Relaxed surfaces of TaGaSi (Cmcm)

Miller indices refer to the conventional cell with roughly a = 3.6 Å, b = 14.0 Å, c = 3.6 Å. A slab's termination, or an adsorbate's site, needn't be the most stable one. Unless it was free, the lattice is the bulk crystal's, which may come from another functional.

A (131) slab (10 Ga, 10 Si and 10 Ta atoms), relaxed in r2SCAN:
30
Lattice="5.1113 0 0 -1.3302 7.9789 0 0 0 24.2079" pbc="T T F"
Si 3.136 2.967 7.345
Ga 1.838 5.816 7.403
Ga -0.704 5.939 7.36
Si 4.406 0.848 7.549
Ta 1.878 0.504 7.75
Ta 0.588 3.207 7.835
Si 0.566 1.584 9.736
Ga 1.856 4.616 9.796
Ga -0.705 4.656 9.764
Ta 3.131 7.141 9.776
Ta 3.16 2.072 9.933
Si 0.572 7.521 10.047
Si 3.196 0.403 11.953
Ta 0.606 5.873 12.017
Ga 1.906 3.393 12.126
Ga 4.466 3.358 12.082
Ta 0.655 0.878 12.191
Si 3.176 6.349 12.255
Si -0.641 7.21 14.161
Ta 3.212 4.679 14.275
Ga 1.965 2.096 14.444
Ga 4.516 2.136 14.412
Ta 1.91 7.59 14.432
Si 0.695 5.167 14.472
Ta 0.672 3.544 16.373
Ta -0.618 6.247 16.458
Si 1.965 5.903 16.659
Ga 1.964 0.812 16.848
Ga 4.534 0.935 16.805
Si 3.235 3.785 16.863

A (111) slab (20 Ga, 20 Si and 20 Ta atoms), relaxed in r2SCAN:
60
Lattice="5.1113 0 0 2.5207 14.2271 0 0 0 27.4694" pbc="T T F"
Ga 1.894 3.96 7.559
Ga 4.447 3.964 7.599
Si 0.574 1.224 8.141
Si 1.892 8.308 8.09
Ta 3.144 1.696 8.511
Ta 4.467 8.522 8.485
Si 3.13 6.301 8.892
Si 4.426 13.551 8.963
Ta 5.698 5.899 9.147
Ta 7 13.223 9.256
Ga 5.725 10.748 9.444
Ga 3.161 10.748 9.505
Ga 4.409 3.514 10.094
Ga 1.856 3.554 10.089
Si 3.149 0.652 10.805
Si 4.424 7.713 10.783
Ta 1.898 8.244 10.817
Ta 0.619 1.187 10.88
Ta 3.184 5.46 11.629
Ta 4.463 12.613 11.598
Si 5.755 5.927 11.709
Si 7.015 13.056 11.738
Ga 3.188 10.221 12.232
Ga 5.746 10.249 12.219
Ga 1.916 3.055 12.619
Ga 4.472 3.103 12.635
Si 1.941 7.342 13.249
Si 0.674 0.231 13.284
Ta 4.508 7.858 13.339
Ta 3.242 0.765 13.376
Ta 5.785 4.992 14.131
Ta 7.05 12.085 14.093
Si 3.24 5.508 14.22
Si 4.507 12.619 14.185
Ga 5.82 9.747 14.834
Ga 3.265 9.795 14.85
Ga 1.993 2.629 15.237
Ga 4.546 2.601 15.251
Si 5.799 14.021 15.732
Si 4.537 6.923 15.76
Ta 1.997 7.39 15.841
Ta 0.719 0.237 15.872
Ta 4.562 11.663 16.589
Ta 3.284 4.606 16.652
Si 5.868 5.137 16.687
Si 7.144 12.198 16.664
Ga 3.325 9.296 17.381
Ga 5.883 9.336 17.375
Ga 2.02 2.102 17.965
Ga 4.568 2.102 18.025
Ta 5.813 13.854 18.213
Ta 4.594 6.951 18.323
Si 3.276 13.526 18.506
Si 2.051 6.55 18.578
Ta 5.826 4.328 18.984
Ta 2.037 11.154 18.958
Si 4.607 11.626 19.329
Si 3.29 4.542 19.379
Ga 3.287 8.89 19.911
Ga 5.845 8.886 19.87

A (151) slab (12 Ga, 12 Si and 12 Ta atoms), relaxed in r2SCAN:
36
Lattice="5.1113 0 0 1.1905 9.4754 0 0 0 26.224" pbc="T T F"
Ga 3.078 8.24 7.783
Si 4.38 1.667 8.14
Ta 1.851 1.318 8.244
Si 3.112 3.742 8.372
Ta 0.558 3.887 8.951
Ga 1.812 6.409 9.117
Ga 4.438 6.452 9.061
Ta 5.677 8.935 9.885
Si 3.107 9.306 10.267
Si 0.538 1.838 10.418
Ta 3.14 2.279 10.7
Ga 1.846 4.753 11.176
Ga 4.393 4.791 11.169
Ta 3.145 7.181 11.735
Si 5.712 7.573 12.058
Si 3.231 0.16 12.26
Ta 0.673 0.552 12.641
Ga 1.905 3.035 13.128
Ga 4.466 2.994 13.096
Ta 5.699 5.478 13.583
Si 3.141 5.87 13.964
Si 1.85 7.932 14.166
Ta 4.417 8.325 14.489
Ga 4.526 1.277 15.048
Ga 1.979 1.239 15.055
Ta 3.232 3.751 15.524
Si 0.722 4.192 15.806
Si 4.455 6.199 15.957
Ta 1.885 6.57 16.339
Ga 5.75 9.096 17.107
Ga 3.124 9.053 17.163
Ta 0.702 2.143 17.273
Si 3.259 2.288 17.852
Ta 4.521 4.711 17.98
Si 1.992 4.362 18.084
Ga 4.484 7.265 18.441

A (101) slab (16 Ga, 16 Si and 16 Ta atoms), relaxed in r2SCAN:
48
Lattice="5.1113 0 0 0 13.9958 0 0 0 23.8439" pbc="T T F"
Si 4.495 7.851 7.327
Si 1.94 13.142 7.327
Ga 1.904 3.534 7.603
Ga 4.46 3.463 7.603
Ta 1.963 8.132 7.68
Ta 4.519 12.862 7.68
Ga 0.695 10.521 8.234
Ga 3.25 10.473 8.234
Si 3.166 0.984 8.453
Si 0.611 6.014 8.453
Ta 0.619 1.328 8.784
Ta 3.175 5.67 8.784
Ta 4.497 8.284 10.023
Ta 1.941 12.71 10.023
Si 1.911 7.775 10.084
Si 4.467 13.218 10.084
Ga 1.891 3.473 10.17
Ga 4.447 3.525 10.17
Ga 0.699 10.469 11.023
Ga 3.254 10.525 11.023
Si 0.677 0.848 11.29
Ta 3.21 1.33 11.267
Ta 0.655 5.668 11.267
Si 3.233 6.149 11.29
Si 4.539 7.846 12.554
Ta 2.006 8.328 12.577
Ta 4.561 12.666 12.577
Si 1.983 13.147 12.554
Ga 1.962 3.527 12.821
Ga 4.517 3.471 12.821
Ga 0.769 10.523 13.674
Ga 3.325 10.47 13.674
Si 3.305 0.778 13.76
Ta 0.719 1.286 13.821
Ta 3.275 5.712 13.821
Si 0.749 6.22 13.76
Ta 4.597 8.326 15.06
Ta 2.041 12.668 15.06
Si 2.05 7.982 15.391
Si 4.605 13.012 15.391
Ga 1.966 3.475 15.61
Ga 4.521 3.523 15.61
Ta 3.253 1.134 16.164
Ta 0.697 5.864 16.164
Ga 0.756 10.461 16.241
Ga 3.312 10.532 16.241
Si 0.721 0.853 16.517
Si 3.276 6.144 16.517
